Relaxed structures: amorphous SiO2/HfO2 with an oxide layer of 50% Ho and 50% Mo

Each slab has the added oxide between SiO2 below and HfO2 above. Learned potentials melted, quenched and relaxed it. DFT then relaxed only its middle, for up to 12 steps.

A slab (Hf24Ho4Mo4O114Si24), relaxed in r2SCAN:
170
Lattice="10.5 0 0 0 10.5 0 0 0 30" pbc="T T F"
O 7.251 0.693 5.376
O 0.292 7.362 5.407
O 4.544 0.043 5.46
O 1.915 9.595 5.531
O 9.718 9.804 5.492
O 3.735 7.748 5.601
O 5.562 2.706 5.849
O 0.119 4.393 5.824
Si 5.759 1.071 6.013
Si 0.486 8.895 5.976
Si 3.477 9.357 5.982
Si 8.717 0.44 6.108
O 9.642 1.796 6.106
O 4.323 5.068 6.106
Si 0.344 5.976 6.303
Si 3.5 6.407 6.563
Si 5.507 4.121 6.721
Si 10.071 3.192 6.818
O 1.92 6.02 6.781
O 6.832 5.11 6.853
O 9.479 6.137 7.233
O 5.866 0.78 7.609
O 8.721 3.647 7.583
O 0.529 8.757 7.61
O 3.595 9.379 7.61
O 8.28 10.356 7.579
Si 8.234 5.179 7.72
O 0.654 3.058 8.035
O 4.152 6.838 7.99
O 6.113 8.684 7.996
O 5.189 3.599 8.229
Si 6.819 10.139 8.262
Si 4.563 8.34 8.414
O 0.574 0.648 8.606
Si 0.458 9.596 8.982
O 7.995 5.76 9.213
Si 0.649 2.093 9.324
Si 5.243 4.199 9.715
O 6.844 10.375 9.846
O 5.554 5.784 9.902
O 1.723 9.111 9.878
O 4.14 8.354 10.016
O 9.723 9.219 9.97
O 3.76 3.899 10.131
O 1.942 2.153 10.264
O 9.896 2.462 10.282
Si 7.008 6.345 10.365
O 7.024 7.917 10.618
O 6.324 3.447 10.685
Si 2.694 8.207 10.765
O 2.071 6.7 10.992
Si 2.993 2.973 11.177
Si 6.86 9.45 11.183
O 0.017 4.837 11.334
Si 9.644 9.147 11.599
Si 9.954 3.304 11.677
O 7.34 5.636 11.791
Si 1.417 5.474 11.851
Si 7.063 4.053 11.998
O 8.224 9.803 12.009
O 3.85 2.004 12.089
O 2.399 4.209 12.056
O 5.652 9.711 12.159
O 8.45 3.328 12.258
O 9.771 7.736 12.349
O 2.728 8.883 12.298
O 0.327 10.078 12.282
O 0.363 2.626 12.787
Si 1.522 9.53 13.224
Ho 4.366 0.375 13.289
O 6.125 3.878 13.317
O 1.353 5.868 13.458
O 2.24 0.266 13.988
O 4 5.479 14.216
Si 2.448 5.144 14.455
Ho 9.496 7.682 14.458
O 0.942 8.673 14.49
Ho 0.938 1.972 14.612
Mo 4.832 3.714 14.618
O 2.663 3.517 14.702
O 8.962 1.514 14.781
O 4.765 1.954 14.79
O 9.234 5.648 15.164
O 5.297 9.709 15.387
O 8.506 9.403 15.574
O 0.175 3.514 15.941
O 1.818 5.69 15.876
O 5.563 4.164 16.057
Mo 8.665 0.559 16.177
Mo 0.049 5.219 16.288
O 3.124 0.327 16.63
O 0.057 0.693 16.564
Ho 1.296 9.284 16.647
O 10.411 7.402 16.712
O 7.092 1.242 16.778
O 3.358 8.252 16.881
Mo 4.479 9.713 16.893
O 10.171 5.038 17.986
O 5.421 8.686 18.292
O 4.889 0.536 18.419
O 8.817 0.46 18.43
O 1.59 3.025 18.536
O 4.995 3.045 18.6
O 8.576 2.966 18.563
O 1.796 5.883 18.649
O 5.021 6.049 18.633
O 1.402 8.349 18.617
O 8.444 8.351 18.612
O 1.572 0.507 18.724
Hf 6.78 2.013 18.748
O 8.206 5.919 18.713
Hf 3.262 7.119 18.842
Hf 10.116 7.14 18.779
Hf 10.368 1.873 18.904
Hf 3.258 1.955 18.978
Hf 6.751 7.201 19.081
Hf 1.522 4.528 20.091
Hf 8.59 4.474 20.064
Hf 5.027 4.569 20.116
O 3.393 8.686 20.147
Hf 8.564 9.765 20.088
Hf 1.491 9.688 20.189
Hf 5.095 9.845 20.151
O 10.326 3.34 20.346
O 6.799 3.473 20.258
O 6.78 0.737 20.376
O 3.272 3.423 20.388
O 10.228 8.621 20.371
O 10.283 5.9 20.514
O 6.75 8.678 20.499
O 3.394 0.716 20.595
O 10.268 0.671 20.574
O 3.34 5.969 20.61
O 6.655 5.964 20.666
O 1.54 4.8 22.245
O 5.039 4.798 22.243
O 8.537 4.8 22.246
O 5.038 10.047 22.244
O 8.537 10.05 22.241
O 1.541 10.05 22.242
O 1.54 2.077 22.438
O 5.038 2.074 22.438
O 8.538 2.076 22.437
O 1.538 7.325 22.436
O 5.038 7.322 22.438
O 8.538 7.324 22.437
Hf 3.288 0.959 22.729
Hf 6.788 0.959 22.728
Hf 10.288 0.962 22.725
Hf 3.287 6.209 22.726
Hf 6.787 6.209 22.729
Hf 10.287 6.21 22.729
Hf 1.54 3.545 23.829
Hf 5.039 3.544 23.827
Hf 8.539 3.545 23.828
Hf 1.539 8.795 23.825
Hf 5.039 8.793 23.827
Hf 8.539 8.795 23.825
O 3.289 4.836 24.2
O 6.786 4.836 24.201
O 10.288 4.838 24.202
O 3.288 10.086 24.201
O 6.789 10.086 24.2
O 10.287 10.088 24.195
O 3.288 2.395 24.256
O 6.789 2.395 24.254
O 10.288 2.397 24.253
O 3.287 7.645 24.251
O 6.788 7.645 24.254
O 10.288 7.648 24.253

A slab (Hf24Ho4Mo4O114Si24), relaxed in r2SCAN:
170
Lattice="10.5 0 0 0 10.5 0 0 0 30" pbc="T T F"
O 6.674 5.241 5.218
O 9.338 4.465 5.358
O 8.583 6.984 5.447
O 5.724 2.921 5.462
O 5.652 0.36 5.591
O 0.932 2.723 5.734
O 3.814 4.537 5.673
O 0.122 8.522 5.689
O 7.84 9.416 5.685
Si 8.158 5.497 5.847
O 5.369 8.294 5.838
O 1.144 0.239 5.932
Si 5.435 4.437 5.916
O 3.397 1.702 6.025
O 3.029 6.829 6.054
Si 9.041 8.372 6.103
Si 5.002 1.686 6.208
Si 0.051 3.935 6.312
Si 6.322 9.556 6.251
Si 1.845 1.586 6.434
O 1.177 5.092 6.534
Si 1.333 9.261 6.536
Si 2.759 5.348 6.635
O 2.973 9.179 6.579
Si 4.019 7.942 6.669
O 5.596 4.886 7.478
O 8.157 5.403 7.475
O 9.838 3.473 7.707
O 8.956 8.503 7.725
O 5.412 1.902 7.753
O 6.14 9.698 7.869
O 1.737 1.59 8.054
O 4.577 7.365 8.106
O 0.969 8.95 8.092
O 3.217 5.222 8.218
Si 8.679 4.283 8.525
Si 4.744 5.787 8.531
Si 9.995 9.21 8.738
O 9.903 0.354 8.787
O 7.448 3.324 8.983
Si 6.242 2.254 9.111
Si 0.685 1.252 9.307
Si 6.249 9.904 9.438
O 6.886 0.884 9.69
O 9.565 4.904 9.713
O 5.269 5.612 10.023
O 4.744 9.967 10.011
O 7.092 8.706 10.096
O 0.144 2.534 10.183
O 5.287 2.961 10.226
O 9.683 8.595 10.222
O 1.405 0.274 10.376
Si 10.324 3.987 10.827
Si 8.313 8.221 11.048
Si 5.379 4.352 11.051
O 1.26 4.592 11.333
O 8.253 6.625 11.32
Si 4.325 10.035 11.567
O 3.064 8.971 11.743
Si 2.017 10.315 11.798
O 6.711 4.548 11.924
O 3.357 0.805 11.99
O 4.08 4.397 12.015
O 9.284 4.174 12.062
Si 8.107 5.311 12.268
O 5.657 9.933 12.42
O 8.121 8.969 12.471
Mo 2.428 4.729 12.776
O 1.02 9.978 12.967
Si 7.015 9.819 13.313
O 2.112 6.324 13.391
O 7.589 0.733 13.75
O 1.99 3.526 13.849
O 8.118 5.778 13.803
Ho 1.498 8.328 14.223
O 10.15 7.392 14.593
O 6.424 8.976 14.617
O 4.157 5.083 14.692
Si 9.275 6.11 14.928
O 10.183 4.763 15.092
O 3.804 8.274 15.173
Ho 7.208 1.818 15.506
O 5.429 0.591 15.595
O 0.603 9.814 15.679
O 9.766 1.945 15.792
Mo 5.072 9.236 15.92
O 5.396 3.12 16.066
Mo 4.315 4.761 16.352
O 8.517 6.047 16.405
Mo 10.035 0.362 16.56
O 8.348 10.277 16.694
Hf 9.649 4.028 16.846
O 3.059 3.201 16.921
O 2.887 5.876 16.925
O 3.667 10.15 16.93
Hf 4.277 1.625 17.02
O 5.716 5.728 16.98
O 7.893 3.114 17.163
O 6.102 8.73 17.299
O 0.552 3.29 17.922
O 0.397 0.45 18.119
Hf 7.48 6.258 18.192
O 5.69 1.675 18.431
O 8.821 8.003 18.579
O 9.07 4.926 18.665
O 3.864 4.539 18.843
Hf 2.709 6.398 18.843
O 3.787 8.104 18.809
O 3.153 1.317 18.883
Hf 7.542 9.554 18.869
Ho 2.253 9.687 18.919
O 8.27 0.965 18.983
Hf 2.208 3.211 19.034
O 1.147 7.669 18.97
Hf 7.389 2.789 19.142
O 6.624 4.77 19.339
O 6.559 7.5 19.568
O 1.46 5.1 19.763
O 5.97 10.018 20.053
Ho 10.061 1.004 20.295
Hf 4.715 1.153 20.316
Hf 10.067 8.1 20.262
Hf 10.14 4.488 20.374
Hf 4.94 8.241 20.404
O 0.848 2.728 20.453
Hf 4.987 4.454 20.462
O 0.777 9.734 20.479
O 6.059 2.67 20.702
O 8.748 2.962 20.73
O 8.659 9.575 20.704
O 3.561 2.923 20.843
O 3.916 6.341 20.763
O 3.582 9.88 20.821
O 9.258 6.314 20.898
O 4.77 1.068 22.496
O 10.021 1.076 22.5
O 4.764 4.571 22.491
O 10.015 4.585 22.497
O 4.771 8.066 22.499
O 10.023 8.09 22.508
O 2.24 1.074 22.692
O 7.49 1.075 22.696
O 2.235 4.574 22.684
O 7.487 4.58 22.691
O 2.241 8.077 22.695
O 7.493 8.079 22.703
Hf 3.351 2.825 22.973
Hf 8.6 2.829 22.977
Hf 3.355 6.323 22.974
Hf 8.605 6.329 22.987
Hf 3.356 9.825 22.979
Hf 8.609 9.829 22.991
Hf 0.767 1.078 24.085
Hf 6.016 1.072 24.084
Hf 0.767 4.578 24.08
Hf 6.013 4.573 24.079
Hf 0.773 8.079 24.09
Hf 6.018 8.072 24.087
O 4.716 2.824 24.449
O 1.91 2.828 24.502
O 7.158 2.826 24.502
O 9.967 2.837 24.451
O 1.917 6.324 24.502
O 4.72 6.317 24.453
O 7.163 6.322 24.512
O 9.974 6.333 24.46
O 1.916 9.829 24.508
O 4.721 9.821 24.457
O 7.162 9.826 24.514
O 9.973 9.837 24.471

A slab (Hf24Ho4Mo4O114Si24), relaxed in r2SCAN:
170
Lattice="10.5 0 0 0 10.5 0 0 0 30" pbc="T T F"
O 9.456 5.36 5.359
O 6.75 5.894 5.381
O 4.896 7.964 5.355
O 4.37 0.25 5.656
O 1.628 4.806 5.742
O 0.571 7.324 5.655
O 4.18 5.397 5.813
O 2.514 9.02 5.757
Si 5.356 6.507 5.974
O 6.089 2.103 6.122
O 3.513 2.834 6.1
Si 0.357 5.767 6.094
Si 4.083 9.208 6.079
O 0.042 10.028 6.109
Si 8.049 5.33 6.186
Si 1.043 8.726 6.316
Si 3.06 4.377 6.414
Si 4.574 1.642 6.473
O 7.927 3.803 6.694
O 8.487 1.21 6.891
Si 7.349 2.369 7.103
Si 9.803 0.37 7.313
O 8.207 6.273 7.506
O 5.62 6.753 7.557
O 0.142 5.611 7.715
O 4.476 9.098 7.66
O 1.114 8.47 7.908
O 0.369 1.413 8.018
O 2.906 4.525 8.037
O 4.504 1.344 8.078
O 9.441 9.755 8.442
Si 4.758 7.742 8.494
O 6.78 2.412 8.639
Si 9.351 6.058 8.62
O 3.315 7.041 8.661
Si 0.017 8.71 9.066
Si 5.555 1.509 9.265
Si 2.998 5.588 9.257
O 9.665 7.404 9.431
Si 0.852 1.739 9.555
O 5.794 0.004 9.803
O 8.885 5 9.751
O 2.134 0.803 9.866
O 5.471 7.977 9.901
O 1.267 3.207 10.096
O 1.621 5.677 10.121
O 4.206 5.204 10.295
O 0.833 9.108 10.416
O 10.169 1.263 10.53
O 4.944 2.247 10.544
Si 5.094 9.333 10.679
O 3.497 9.391 10.885
Si 2.032 10.075 10.919
Si 1.338 4.446 11.159
O 7.971 0.309 11.304
O 8.377 2.991 11.318
Si 8.81 4.56 11.307
Si 9.011 1.521 11.598
O 10.379 4.609 11.905
Si 4.175 5.062 11.924
Si 5.025 2.235 12.147
O 5.81 9.345 12.12
O 2.621 4.562 12.178
O 1.686 0.107 12.422
O 5.239 3.822 12.411
O 7.876 5.331 12.357
Si 6.95 10.436 12.491
O 6.189 1.349 12.835
O 3.653 1.73 12.765
O 4.881 6.173 12.813
O 9.368 1.441 13.162
Si 2.16 1.417 13.288
O 1.184 2.645 13.309
O 7.702 9.711 13.709
Hf 6.464 5.085 13.843
Ho 9.933 3.45 14.297
O 0.285 8.558 14.603
O 7.601 3.71 14.717
O 10.203 5.698 14.796
Ho 9.422 10.493 14.837
O 2.359 0.934 14.866
O 4.7 4.248 14.893
O 4.537 9.615 15.1
Ho 6.45 8.636 15.197
O 6.604 6.435 15.33
Mo 10.236 7.247 15.613
O 9.278 1.962 15.713
O 5.17 1.768 15.836
Mo 3.881 0.565 15.865
O 8.584 7.8 16.011
O 7.637 10.457 16.226
O 0.829 3.149 16.264
Ho 7.276 2.32 16.529
Mo 4.525 4.425 16.633
O 0.311 0.209 16.678
O 3.96 5.998 16.848
O 6.258 4.334 17.234
O 0.628 7.152 17.157
Mo 0.176 1.861 17.257
O 6.152 8.42 17.33
Hf 7.254 6.498 17.444
O 3.489 0.208 17.48
O 3.348 3.301 17.487
O 9.052 2.191 18.158
O 8.745 5.501 18.204
Hf 7.38 9.869 18.164
O 6.263 1.089 18.418
O 2.962 7.978 18.432
O 8.417 8.061 18.649
O 1.407 1.731 18.688
O 5.868 6.423 18.833
Hf 1.376 7.117 19.034
O 1.86 5.222 19.207
Hf 2.654 3.455 19.385
Hf 4.658 8.077 19.375
O 8.834 10.422 19.551
O 4.436 3.997 19.849
O 0.708 9.064 19.908
O 6.23 9.395 19.856
Hf 5.393 0.69 20.229
Hf 8.996 1.971 20.226
O 10.121 3.646 20.209
Hf 9.011 5.233 20.199
O 3.757 9.767 20.237
Hf 1.913 0.168 20.309
O 7.398 4.075 20.355
Hf 5.781 5.244 20.444
Hf 9.129 8.578 20.393
O 3.469 1.707 20.623
O 10.375 6.85 20.607
O 4.164 6.815 20.785
O 0.28 1.248 20.919
O 7.137 1.515 20.91
O 7.54 6.815 20.884
O 2.017 0.195 22.462
O 5.527 0.195 22.464
O 9.018 0.193 22.467
O 2.017 5.445 22.463
O 5.524 5.446 22.465
O 9.018 5.442 22.466
O 2.016 2.719 22.655
O 5.519 2.72 22.657
O 9.016 2.718 22.663
O 2.019 7.97 22.655
O 5.521 7.97 22.658
O 9.019 7.969 22.66
Hf 0.266 1.603 22.949
Hf 3.769 1.606 22.946
Hf 0.268 6.854 22.948
Hf 3.769 6.856 22.947
Hf 7.268 1.603 22.952
Hf 7.27 6.853 22.95
Hf 2.018 4.19 24.044
Hf 5.519 4.189 24.047
Hf 9.017 4.189 24.05
Hf 2.02 9.44 24.045
Hf 5.522 9.44 24.047
Hf 9.02 9.439 24.049
O 0.269 0.232 24.422
O 3.77 0.232 24.415
O 7.269 0.23 24.425
O 0.267 5.482 24.421
O 3.767 5.482 24.416
O 7.268 5.48 24.424
O 0.269 3.041 24.474
O 3.766 3.042 24.471
O 7.265 3.039 24.477
O 0.272 8.291 24.473
O 3.769 8.292 24.472
O 7.27 8.289 24.476

A slab (Hf24Ho4Mo4O114Si24), relaxed in r2SCAN:
170
Lattice="10.5 0 0 0 10.5 0 0 0 30" pbc="T T F"
O 3.771 7.743 5.305
O 9.585 5.311 5.408
O 9.465 2.635 5.531
O 9.933 0.17 5.583
O 1.26 6.575 5.582
O 5.697 9.625 5.585
O 1.648 9.165 5.683
O 7.476 1.032 5.946
Si 2.315 7.725 6.001
O 9.752 8.157 5.961
Si 10.224 6.617 6.146
O 6.062 6.858 6.076
Si 5.131 8.196 6.092
Si 9.016 1.282 6.299
O 4.958 1.707 6.282
Si 9.757 3.975 6.336
Si 0.182 9.459 6.299
Si 6.038 0.501 6.408
O 5.662 4.224 6.65
O 0.708 3.971 7.054
Si 4.71 3.021 7.22
O 3.136 3.356 7.248
Si 5.891 5.716 7.25
O 8.655 4.036 7.525
O 2.402 7.455 7.611
O 9.818 6.382 7.718
O 4.741 8.423 7.663
O 9.345 1.273 7.92
O 0.458 9.829 7.875
O 6.136 0.165 7.968
Si 1.774 3.389 8.119
O 4.539 5.926 8.142
O 7.151 5.95 8.239
Si 8.667 5.42 8.359
Si 3.788 7.325 8.418
O 1.317 1.88 8.55
Si 0.189 0.711 8.708
O 5.104 2.772 8.764
O 1.887 4.272 9.464
Si 6.039 10.407 9.536
O 9.162 5.295 9.878
O 6.967 9.133 9.919
O 3.605 7.69 9.967
O 4.516 10.142 10.134
O 6.619 1.251 10.232
Si 5.801 2.641 10.218
O 0.013 0.429 10.282
O 6.688 3.961 10.428
O 6.738 6.565 10.596
Si 4.046 8.846 11.019
Si 1.841 4.203 11.084
Si 6.781 8.075 11.13
Si 9.582 5.351 11.429
O 4.856 2.592 11.52
Si 6.764 5.2 11.454
O 0.318 4.332 11.616
O 2.869 5.36 11.611
O 2.351 2.776 11.662
O 5.368 8.396 11.847
O 10.123 6.776 11.969
Mo 10.167 0.479 12.148
O 8.191 5.033 12.241
O 7.94 8.154 12.19
O 2.912 8.965 12.166
O 8.718 1.301 12.389
O 5.521 5.35 12.469
Si 3.667 2.64 12.597
Si 3.94 5.426 12.85
O 10.149 9.249 12.807
Si 9.339 7.844 12.91
O 0.797 1.264 13.118
O 3.781 1.311 13.54
O 3.745 3.961 13.566
O 3.683 6.804 13.663
Si 2.963 8.323 13.688
O 7.738 9.839 14.039
O 9.063 7.291 14.396
O 1.553 8.203 14.399
O 3.931 9.26 14.643
O 1.146 4.021 15.09
Mo 4.415 0.865 15.253
O 8.771 4.528 15.389
O 5.339 2.323 15.547
Mo 7.825 9.844 15.707
O 7.885 1.102 15.948
Hf 8.144 6.499 16.008
O 6.889 8.12 16.005
O 5.712 10.326 16.058
Mo 10.446 4.137 16.252
O 9.525 9.415 16.283
O 3.103 0.857 16.392
Ho 0.916 8.007 16.384
Ho 4.731 8.226 16.45
Ho 7.371 3.196 16.451
O 6.517 5.431 16.559
O 9.849 2.54 16.697
O 10.062 6.17 16.697
O 2.852 7.007 16.765
O 0.824 4.441 17.964
O 1.31 9.599 18.011
Ho 9.752 0.542 18.113
O 7.718 9.81 18.188
O 7.639 1.955 18.301
O 8.192 4.479 18.283
O 4.545 4.628 18.336
O 8.104 7.033 18.26
O 4.524 9.684 18.253
O 1.161 1.705 18.405
O 4.786 7.113 18.404
O 4.534 1.782 18.468
Hf 2.949 5.955 18.506
Hf 2.796 0.536 18.619
O 1.009 6.989 18.623
Hf 6.321 5.688 18.65
Hf 6.186 0.523 18.792
Hf 9.803 5.821 18.842
Hf 8.014 8.484 19.823
O 9.796 9.55 19.78
Hf 1.016 3.079 19.86
Hf 8.083 3.123 19.919
Hf 4.456 3.231 19.873
O 2.631 4.326 19.879
Hf 1.039 8.547 19.892
Hf 4.559 8.449 19.958
O 6.314 4.267 20.077
O 2.788 9.632 20.142
O 9.707 1.799 20.228
O 9.873 4.335 20.182
O 6.261 9.599 20.244
O 6.383 7.044 20.321
O 2.943 7.059 20.27
O 2.792 1.815 20.353
O 6.293 1.771 20.406
O 9.681 7.111 20.393
O 1.036 2.961 22.008
O 4.542 2.96 22.002
O 8.04 2.961 22.005
O 1.041 8.212 22.018
O 4.543 8.213 22.018
O 8.044 8.215 22.019
O 1.04 0.434 22.205
O 4.541 0.433 22.205
O 8.041 0.433 22.212
O 1.042 5.686 22.206
O 4.542 5.686 22.201
O 8.041 5.688 22.207
Hf 6.29 1.549 22.49
Hf 2.791 1.55 22.488
Hf 9.79 1.551 22.494
Hf 2.792 6.803 22.499
Hf 6.291 6.804 22.498
Hf 9.792 6.804 22.5
Hf 1.04 4.214 23.592
Hf 4.541 4.213 23.587
Hf 8.039 4.213 23.59
Hf 1.04 9.468 23.601
Hf 4.54 9.467 23.602
Hf 8.041 9.465 23.605
O 2.79 0.117 24.023
O 6.287 0.114 24.026
O 9.792 0.116 24.026
O 2.792 2.921 23.957
O 6.289 2.919 23.959
O 9.787 2.921 23.965
O 2.792 5.362 24.02
O 6.288 5.36 24.019
O 9.79 5.361 24.02
O 2.791 8.174 23.972
O 6.292 8.171 23.974
O 9.793 8.173 23.975

A slab (Hf24Ho4Mo4O114Si24), relaxed in r2SCAN:
170
Lattice="10.5 0 0 0 10.5 0 0 0 30" pbc="T T F"
O 0.125 0.099 5.215
O 0.422 7.996 5.273
O 2.744 9.601 5.422
O 8.546 9.056 5.519
O 8.246 1.367 5.64
Si 1.164 9.407 5.681
O 7.656 3.997 5.824
O 8.871 6.288 5.783
Si 9.131 0.048 5.922
Si 9.46 7.758 6.003
O 4.395 0.877 6.372
O 6.388 6.367 6.359
O 4.925 8.612 6.437
Si 7.792 2.586 6.63
Si 7.702 5.45 6.559
Si 3.871 9.848 6.607
O 3.899 6.18 7.08
Si 5.206 7.167 7.12
O 3.931 3.467 7.184
O 6.352 2.299 7.283
O 1.158 9.436 7.293
Si 4.771 2.083 7.415
O 9.624 7.905 7.638
O 9.299 10.493 7.552
O 8.867 2.793 7.841
Si 3.706 4.853 8.015
Si 10.282 9.322 8.099
O 7.91 5.144 8.164
O 3.472 9.816 8.195
O 2.251 5.004 8.714
O 5.641 7.363 8.685
O 4.45 1.598 8.928
Si 8.786 3.986 8.952
O 10.243 4.649 9.236
O 4.848 4.934 9.186
Si 3.943 0.156 9.474
O 10.429 9.428 9.64
Si 1.112 5.234 9.871
Si 5.272 6.344 9.902
O 8.419 3.215 10.341
O 5.225 10.048 10.302
O 2.702 0.167 10.559
O 0.749 6.695 10.562
O 3.943 6.991 10.603
O 10.144 1.089 11.055
O 1.681 4.406 11.127
O 6.375 6.148 11.064
Si 10.002 9.953 11.065
Si 9.192 2.373 11.509
O 8.467 9.701 11.516
Si 5.127 10.1 11.908
O 0.377 8.98 12.008
Si 2.706 0.766 12.083
Si 0.785 7.396 12.054
O 1.87 2.089 12.16
Si 3.807 7.309 12.186
O 4.334 1.038 12.286
O 8.05 1.654 12.403
O 10.122 3.367 12.377
Si 1.244 3.56 12.425
O 4.389 8.807 12.464
O 2.287 7.346 12.628
Si 6.194 5.763 12.689
Si 7.928 0.076 12.778
O 6.29 4.179 12.889
O 6.367 10.293 12.857
O 4.621 6.214 13.024
O 10.435 6.657 13.25
O 2.32 10.306 13.337
O 7.074 6.689 13.645
O 1.909 4.101 13.753
Ho 5.529 2.53 13.904
O 8.486 10.059 14.175
O 7.243 1.766 14.896
Si 0.272 6.815 14.879
O 4.454 0.667 15.033
Ho 7.997 7.979 15.049
Mo 3.165 10.005 15.003
O 4.34 3.994 15.066
O 0.267 8.414 15.125
O 1.587 6.035 15.336
O 3.773 8.426 15.278
Mo 2.608 4.399 15.572
O 9.404 6.325 15.686
O 10.121 1.079 15.834
Mo 8.407 0.853 15.944
O 9.454 3.59 15.981
O 1.883 3.043 16.24
O 2.05 10.405 16.326
Ho 5.422 6.022 16.636
O 6.517 7.815 16.554
O 8.612 9.583 16.65
Hf 0.233 9.56 16.838
Mo 9.222 4.805 17.108
O 7.283 5.043 17.12
O 3.258 5.166 17.128
O 7.882 1.579 17.452
O 0.348 5.207 17.705
O 0.877 7.997 17.717
O 5.601 6.373 18.746
Ho 7.005 8.462 18.718
O 8.825 3.823 18.781
O 0.589 10.403 18.77
O 5.808 10.368 18.847
O 3.298 3.082 19.041
O 8.427 6.652 18.991
O 0.814 3.093 19.086
O 6.168 3.182 19.138
Hf 2.054 4.784 19.077
O 3.12 10.207 19.107
O 2.867 6.749 19.194
O 8.361 10.178 19.208
Hf 1.957 8.547 19.316
Hf 7.065 1.324 19.386
Hf 7.089 4.991 19.372
Hf 1.928 1.453 19.482
O 0.456 5.202 20.419
Hf 9.901 3.309 20.535
Hf 4.446 6.683 20.544
O 0.405 8.394 20.533
O 5.624 8.355 20.47
Hf 4.593 10.138 20.535
Hf 4.626 3.19 20.592
Hf 9.6 6.765 20.624
Hf 9.75 10.19 20.565
O 0.457 1.408 20.869
O 5.68 1.386 20.896
O 8.451 1.656 20.898
O 3.143 4.86 20.924
O 5.677 5.008 20.869
O 8.416 4.948 21.045
O 3.175 1.466 21.054
O 8.453 8.445 21.093
O 3.172 8.479 21.064
O 4.319 3.221 22.688
O 9.571 3.217 22.695
O 4.319 6.713 22.685
O 9.572 6.712 22.695
O 4.319 10.214 22.683
O 9.572 10.215 22.694
O 1.79 3.217 22.875
O 7.045 3.216 22.885
O 1.789 6.711 22.881
O 7.043 6.715 22.887
O 1.792 10.214 22.881
O 7.044 10.215 22.884
Hf 2.909 1.466 23.163
Hf 8.162 1.465 23.175
Hf 2.91 4.965 23.167
Hf 8.162 4.967 23.178
Hf 2.907 8.463 23.165
Hf 8.159 8.465 23.177
Hf 0.327 3.214 24.276
Hf 5.573 3.215 24.272
Hf 0.325 6.712 24.279
Hf 5.569 6.714 24.273
Hf 0.327 10.213 24.276
Hf 5.57 10.214 24.269
O 4.277 1.466 24.637
O 9.531 1.465 24.649
O 4.275 4.973 24.646
O 4.276 8.466 24.638
O 9.532 8.466 24.648
O 1.474 1.467 24.692
O 6.718 1.465 24.696
O 1.474 4.96 24.699
O 6.717 4.963 24.7
O 9.529 4.971 24.655
O 1.475 8.461 24.698
O 6.718 8.465 24.701
